Relaxed point defects in UOs2SiC (Cmcm)

Each is one defect in a periodic cell, named by the atoms that it adds and removes. Nearby atoms may have rearranged, and its site needn't be the most stable one. Unless it was free, the lattice is the bulk crystal's, which may come from another functional.

One interstitial H atom (C8HOs16Si8U8), relaxed in r2SCAN with the lattice free:
41
Lattice="-7.7434 0.0119 -0.0009 3.8708 0.0111 -7.0455 -7.7249 -11.2675 7.073" pbc="T T T"
U -1.952 -0.571 -5.304
U 1.919 -0.582 -5.3
Os -5.826 -3.748 -3.937
Os -1.967 -3.734 -3.941
Os -3.891 -1.831 -3.156
Os -0.014 -1.828 -3.161
U -7.767 -4.996 -1.784
U -3.901 -5.008 -1.761
Si -5.83 -2.519 -1.788
Si -1.949 -2.517 -1.787
Si -7.736 -8.222 -1.682
Si -3.86 -8.14 -1.742
Os -9.67 -7.455 -0.373
Os -5.812 -7.465 -0.381
Os -7.759 -1.822 -0.41
Os -3.89 -1.841 -0.413
C -5.854 -5.607 -0.012
C -1.956 -5.606 -0.028
C -3.886 0.003 -0.007
Os -7.736 -9.408 0.424
Os -3.87 -9.388 0.406
Os -5.831 -3.752 0.36
Os -1.957 -3.755 0.358
U -7.77 -6.215 1.738
U -3.884 -6.194 1.716
Si -7.769 -3.058 1.731
Si -3.891 -3.072 1.738
Si -9.673 -8.695 1.773
Si -5.801 -8.704 1.771
Os -11.598 -9.4 3.153
Os -7.736 -9.38 3.169
C -11.609 -11.248 3.537
C -7.74 -11.24 3.53
C -9.66 -5.607 3.503
C -5.965 -5.576 3.493
Os -9.68 -7.459 3.917
Os -5.759 -7.435 3.882
H -11.85 -6.972 3.915
U -9.665 -10.653 5.297
U -13.553 -10.64 5.291
C -7.737 -11.25 7.056
